Relaxed structures from a DFT study of the step Si2H6(g) → Si2H5* + H* (at the two atoms of one dimer (bare Si and bare Ge)) on clean Si(001)-2×1

They can include metastable forms, forms that only their symmetry keeps from distorting, and reference structures, such as a clean host or a free molecule. Many lattices were held, and may come from another functional. Learned potentials proposed many of the starting structures, and made any amorphous part.

A slab (1 Ge, 38 H and 113 Si atoms), relaxed in r2SCAN+rVV10 with the first 64 atoms held:
152
Lattice="15.3748 0 0 0 15.3748 0 0 0 22" pbc="T T F"
H 1.922 0.789 4.75
H 5.766 0.789 4.75
H 9.609 0.789 4.75
H 13.453 0.789 4.75
H 1.922 3.055 4.75
H 5.766 3.055 4.75
H 9.609 3.055 4.75
H 13.453 3.055 4.75
H 1.922 4.633 4.75
H 5.766 4.633 4.75
H 9.609 4.633 4.75
H 13.453 4.633 4.75
H 1.922 6.899 4.75
H 5.766 6.899 4.75
H 9.609 6.899 4.75
H 13.453 6.899 4.75
H 1.922 8.476 4.75
H 5.766 8.476 4.75
H 9.609 8.476 4.75
H 13.453 8.476 4.75
H 1.922 10.742 4.75
H 5.766 10.742 4.75
H 9.609 10.742 4.75
H 13.453 10.742 4.75
H 1.922 12.32 4.75
H 5.766 12.32 4.75
H 9.609 12.32 4.75
H 13.453 12.32 4.75
H 1.922 14.586 4.75
H 5.766 14.586 4.75
H 9.609 14.586 4.75
H 13.453 14.586 4.75
Si 1.922 1.922 5.718
Si 5.766 1.922 5.718
Si 9.609 1.922 5.718
Si 13.453 1.922 5.718
Si 1.922 5.766 5.718
Si 5.766 5.766 5.718
Si 9.609 5.766 5.718
Si 13.453 5.766 5.718
Si 1.922 9.609 5.718
Si 5.766 9.609 5.718
Si 9.609 9.609 5.718
Si 13.453 9.609 5.718
Si 1.922 13.453 5.718
Si 5.766 13.453 5.718
Si 9.609 13.453 5.718
Si 13.453 13.453 5.718
Si 0 1.922 7.077
Si 3.844 1.922 7.077
Si 7.687 1.922 7.077
Si 11.531 1.922 7.077
Si 0 5.766 7.077
Si 3.844 5.766 7.077
Si 7.687 5.766 7.077
Si 11.531 5.766 7.077
Si 0 9.609 7.077
Si 3.844 9.609 7.077
Si 7.687 9.609 7.077
Si 11.531 9.609 7.077
Si 0 13.453 7.077
Si 3.844 13.453 7.077
Si 7.687 13.453 7.077
Si 11.531 13.453 7.077
Si 3.91 0 8.431
Si 7.68 0.001 8.439
Si 11.592 0.002 8.436
Si 15.356 0.001 8.439
Si 3.861 3.843 8.433
Si 7.623 3.84 8.428
Si 11.544 3.841 8.433
Si 15.316 3.84 8.426
Si 3.904 7.688 8.43
Si 7.659 7.691 8.425
Si 11.584 7.687 8.429
Si 15.357 7.689 8.434
Si 3.866 11.531 8.434
Si 7.636 11.53 8.439
Si 11.547 11.531 8.436
Si 15.315 11.533 8.43
Si 1.955 0 9.688
Si 9.645 0.008 9.707
Si 1.891 3.842 9.687
Si 9.576 3.834 9.687
Si 1.95 7.687 9.69
Si 9.622 7.689 9.675
Si 1.894 11.532 9.687
Si 9.591 11.523 9.711
Si 5.798 0.001 9.887
Si 13.477 0.005 9.9
Si 5.736 3.843 9.885
Si 13.431 3.831 9.875
Si 5.787 7.69 9.886
Si 13.474 7.688 9.882
Si 5.744 11.53 9.891
Si 13.427 11.54 9.885
Si 1.925 1.922 11.015
Si 9.613 1.93 11.042
Si 1.919 5.763 11.014
Si 9.544 5.766 10.969
Si 1.925 9.611 11.013
Si 9.586 9.591 11.02
Si 1.924 13.453 11.014
Si 9.614 13.455 11.026
Si 5.777 1.921 11.292
Si 13.446 1.929 11.312
Si 5.773 5.766 11.285
Si 13.465 5.753 11.267
Si 5.776 9.611 11.298
Si 13.467 9.614 11.285
Si 5.769 13.456 11.295
Si 13.451 13.455 11.307
Si 11.388 5.766 12.41
Si 3.75 1.81 12.54
Si 0.109 2.026 12.549
Si 0.102 5.65 12.55
Si 7.797 5.687 12.527
Si 3.746 5.874 12.534
Si 3.743 9.504 12.543
Si 11.432 9.595 12.518
Si 0.111 9.719 12.548
Si 7.808 9.663 12.549
Si 0.109 13.345 12.549
Si 3.741 13.558 12.547
Si 11.415 1.842 12.576
Si 7.789 2.055 12.569
Si 7.795 13.37 12.551
Si 11.427 13.586 12.569
Si 8.673 0.029 13.289
Si 2.879 3.842 13.268
Si 0.983 7.684 13.276
Si 2.857 11.53 13.282
Si 10.499 11.584 13.297
Si 0.994 15.373 13.283
Si 10.54 3.843 13.447
Si 8.299 7.665 13.704
Ge 10.746 7.649 13.757
Si 3.219 0.001 14.001
Si 10.897 0.022 14.014
Si 0.659 3.837 13.997
Si 8.226 3.883 14.04
Si 3.209 7.684 13.991
Si 0.631 11.531 14.01
Si 8.285 11.524 13.968
H 11.141 4.045 15.144
H 13.469 4.6 15.075
H 7.819 7.654 15.118
Si 12.244 4.879 15.865
Si 11.697 7.16 15.885
H 13 7.852 16.088
H 10.803 7.46 17.031
H 12.306 4.197 17.182

A slab (1 Ge, 38 H and 113 Si atoms), relaxed in rev-vdW-DF2 with the first 64 atoms held:
152
Lattice="15.3748 0 0 0 15.3748 0 0 0 22" pbc="T T F"
H 1.922 0.789 4.75
H 5.766 0.789 4.75
H 9.609 0.789 4.75
H 13.453 0.789 4.75
H 1.922 3.055 4.75
H 5.766 3.055 4.75
H 9.609 3.055 4.75
H 13.453 3.055 4.75
H 1.922 4.633 4.75
H 5.766 4.633 4.75
H 9.609 4.633 4.75
H 13.453 4.633 4.75
H 1.922 6.899 4.75
H 5.766 6.899 4.75
H 9.609 6.899 4.75
H 13.453 6.899 4.75
H 1.922 8.476 4.75
H 5.766 8.476 4.75
H 9.609 8.476 4.75
H 13.453 8.476 4.75
H 1.922 10.742 4.75
H 5.766 10.742 4.75
H 9.609 10.742 4.75
H 13.453 10.742 4.75
H 1.922 12.32 4.75
H 5.766 12.32 4.75
H 9.609 12.32 4.75
H 13.453 12.32 4.75
H 1.922 14.586 4.75
H 5.766 14.586 4.75
H 9.609 14.586 4.75
H 13.453 14.586 4.75
Si 1.922 1.922 5.718
Si 5.766 1.922 5.718
Si 9.609 1.922 5.718
Si 13.453 1.922 5.718
Si 1.922 5.766 5.718
Si 5.766 5.766 5.718
Si 9.609 5.766 5.718
Si 13.453 5.766 5.718
Si 1.922 9.609 5.718
Si 5.766 9.609 5.718
Si 9.609 9.609 5.718
Si 13.453 9.609 5.718
Si 1.922 13.453 5.718
Si 5.766 13.453 5.718
Si 9.609 13.453 5.718
Si 13.453 13.453 5.718
Si 0 1.922 7.077
Si 3.844 1.922 7.077
Si 7.687 1.922 7.077
Si 11.531 1.922 7.077
Si 0 5.766 7.077
Si 3.844 5.766 7.077
Si 7.687 5.766 7.077
Si 11.531 5.766 7.077
Si 0 9.609 7.077
Si 3.844 9.609 7.077
Si 7.687 9.609 7.077
Si 11.531 9.609 7.077
Si 0 13.453 7.077
Si 3.844 13.453 7.077
Si 7.687 13.453 7.077
Si 11.531 13.453 7.077
Si 3.909 0 8.443
Si 7.68 0.001 8.449
Si 11.592 0.002 8.448
Si 15.357 0.001 8.45
Si 3.861 3.843 8.444
Si 7.624 3.84 8.44
Si 11.544 3.841 8.443
Si 15.317 3.84 8.438
Si 3.903 7.688 8.443
Si 7.657 7.691 8.435
Si 11.582 7.687 8.442
Si 15.357 7.688 8.445
Si 3.866 11.531 8.445
Si 11.546 11.531 8.447
Si 15.316 11.533 8.442
Si 7.636 11.53 8.451
Si 1.953 0 9.713
Si 9.644 0.007 9.732
Si 1.894 3.843 9.712
Si 9.578 3.833 9.711
Si 1.947 7.687 9.715
Si 9.619 7.69 9.7
Si 1.897 11.532 9.712
Si 9.591 11.523 9.735
Si 5.8 -0.001 9.904
Si 13.478 0.004 9.917
Si 5.737 3.843 9.903
Si 13.43 3.831 9.892
Si 5.788 7.69 9.905
Si 13.473 7.687 9.899
Si 5.743 11.529 9.91
Si 13.426 11.54 9.902
Si 9.541 5.765 11.005
Si 1.924 13.453 11.049
Si 1.926 1.922 11.051
Si 9.614 1.929 11.076
Si 1.919 5.763 11.052
Si 1.924 9.611 11.05
Si 9.582 9.592 11.056
Si 9.612 13.453 11.064
Si 5.779 1.919 11.314
Si 13.448 1.929 11.336
Si 5.775 5.766 11.311
Si 13.469 5.752 11.292
Si 5.777 9.611 11.325
Si 13.47 9.614 11.307
Si 5.769 13.455 11.321
Si 13.451 13.454 11.332
Si 11.393 5.766 12.449
Si 3.759 1.799 12.581
Si 11.423 1.826 12.617
Si 0.105 2.034 12.592
Si 7.784 2.057 12.607
Si 0.098 5.641 12.595
Si 7.793 5.674 12.573
Si 3.754 5.885 12.575
Si 3.749 9.495 12.587
Si 11.438 9.599 12.555
Si 0.105 9.728 12.592
Si 7.803 9.673 12.594
Si 0.104 13.335 12.593
Si 7.788 13.355 12.598
Si 3.746 13.567 12.59
Si 11.433 13.595 12.613
Si 8.674 0.022 13.334
Si 2.885 3.842 13.308
Si 0.984 7.684 13.323
Si 2.857 11.53 13.327
Si 10.49 11.589 13.343
Si 0.996 15.372 13.327
Si 10.529 3.833 13.475
Si 8.284 7.664 13.751
Ge 10.747 7.652 13.813
Si 3.239 0.001 14.089
Si 10.916 0.021 14.103
Si 0.65 3.835 14.083
Si 8.207 3.876 14.121
Si 3.227 7.684 14.08
Si 0.613 11.531 14.098
Si 8.258 11.52 14.068
H 13.503 4.565 15.133
H 11.148 4.053 15.211
H 7.799 7.653 15.177
Si 12.273 4.87 15.929
Si 11.756 7.17 15.933
H 13.08 7.861 16.085
H 10.893 7.498 17.11
H 12.337 4.199 17.264

A slab (1 Ge, 38 H and 113 Si atoms), relaxed in PBEsol with the first 64 atoms held:
152
Lattice="15.3748 0 0 0 15.3748 0 0 0 22" pbc="T T F"
H 1.922 0.789 4.75
H 5.766 0.789 4.75
H 9.609 0.789 4.75
H 13.453 0.789 4.75
H 1.922 3.055 4.75
H 5.766 3.055 4.75
H 9.609 3.055 4.75
H 13.453 3.055 4.75
H 1.922 4.633 4.75
H 5.766 4.633 4.75
H 9.609 4.633 4.75
H 13.453 4.633 4.75
H 1.922 6.899 4.75
H 5.766 6.899 4.75
H 9.609 6.899 4.75
H 13.453 6.899 4.75
H 1.922 8.476 4.75
H 5.766 8.476 4.75
H 9.609 8.476 4.75
H 13.453 8.476 4.75
H 1.922 10.742 4.75
H 5.766 10.742 4.75
H 9.609 10.742 4.75
H 13.453 10.742 4.75
H 1.922 12.32 4.75
H 5.766 12.32 4.75
H 9.609 12.32 4.75
H 13.453 12.32 4.75
H 1.922 14.586 4.75
H 5.766 14.586 4.75
H 9.609 14.586 4.75
H 13.453 14.586 4.75
Si 1.922 1.922 5.718
Si 5.766 1.922 5.718
Si 9.609 1.922 5.718
Si 13.453 1.922 5.718
Si 1.922 5.766 5.718
Si 5.766 5.766 5.718
Si 9.609 5.766 5.718
Si 13.453 5.766 5.718
Si 1.922 9.609 5.718
Si 5.766 9.609 5.718
Si 9.609 9.609 5.718
Si 13.453 9.609 5.718
Si 1.922 13.453 5.718
Si 5.766 13.453 5.718
Si 9.609 13.453 5.718
Si 13.453 13.453 5.718
Si 0 1.922 7.077
Si 3.844 1.922 7.077
Si 7.687 1.922 7.077
Si 11.531 1.922 7.077
Si 0 5.766 7.077
Si 3.844 5.766 7.077
Si 7.687 5.766 7.077
Si 11.531 5.766 7.077
Si 0 9.609 7.077
Si 3.844 9.609 7.077
Si 7.687 9.609 7.077
Si 11.531 9.609 7.077
Si 0 13.453 7.077
Si 3.844 13.453 7.077
Si 7.687 13.453 7.077
Si 11.531 13.453 7.077
Si 3.916 0.001 8.431
Si 7.681 0.001 8.438
Si 11.598 0.002 8.436
Si 15.357 0.001 8.437
Si 3.861 3.843 8.432
Si 7.617 3.84 8.429
Si 11.542 3.841 8.43
Si 15.31 3.84 8.425
Si 3.911 7.688 8.431
Si 7.658 7.691 8.424
Si 11.588 7.687 8.43
Si 15.358 7.689 8.433
Si 3.866 11.531 8.433
Si 7.632 11.53 8.44
Si 11.546 11.531 8.433
Si 15.31 11.533 8.43
Si 1.957 0.001 9.688
Si 9.647 0.007 9.706
Si 1.89 3.843 9.684
Si 9.574 3.831 9.686
Si 1.953 7.688 9.689
Si 9.623 7.689 9.676
Si 1.894 11.533 9.685
Si 9.59 11.521 9.712
Si 5.803 0.003 9.888
Si 13.482 0.004 9.897
Si 5.733 3.844 9.887
Si 13.425 3.829 9.872
Si 5.793 7.69 9.889
Si 13.477 7.689 9.88
Si 5.74 11.53 9.892
Si 13.422 11.54 9.882
Si 1.924 1.925 11.018
Si 9.611 1.927 11.045
Si 1.92 5.763 11.015
Si 9.545 5.763 10.972
Si 1.926 9.612 11.015
Si 9.589 9.59 11.025
Si 1.923 13.453 11.016
Si 9.612 13.453 11.028
Si 5.777 1.923 11.29
Si 13.444 1.928 11.305
Si 5.775 5.765 11.286
Si 13.469 5.752 11.258
Si 5.779 9.612 11.297
Si 13.471 9.615 11.278
Si 5.768 13.457 11.29
Si 13.45 13.455 11.298
Si 11.397 5.769 12.409
Si 3.751 1.798 12.541
Si 0.102 2.046 12.544
Si 0.1 5.634 12.543
Si 7.8 5.675 12.531
Si 3.748 5.89 12.532
Si 3.748 9.489 12.54
Si 11.441 9.596 12.516
Si 0.11 9.74 12.545
Si 0.104 13.327 12.545
Si 7.79 13.354 12.548
Si 3.744 13.578 12.544
Si 11.418 1.818 12.571
Si 7.785 2.073 12.57
Si 7.809 9.683 12.552
Si 11.431 13.608 12.564
Si 1.001 0 13.229
Si 8.684 0.03 13.24
Si 2.858 3.844 13.225
Si 0.995 7.686 13.222
Si 2.847 11.532 13.233
Si 10.479 11.597 13.243
Si 10.533 3.831 13.413
Si 8.297 7.67 13.689
Ge 10.738 7.652 13.753
Si 3.21 0.003 14.022
Si 10.893 0.02 14.039
Si 0.646 3.841 14.024
Si 3.203 7.686 14.012
Si 0.636 11.534 14.033
Si 8.281 11.529 14.001
Si 8.232 3.884 14.064
H 13.489 4.578 14.955
H 11.125 3.993 15.13
H 7.831 7.656 15.123
Si 12.267 4.852 15.789
Si 11.688 7.124 15.873
H 12.989 7.835 16.111
H 10.778 7.37 17.039
H 12.39 4.163 17.118
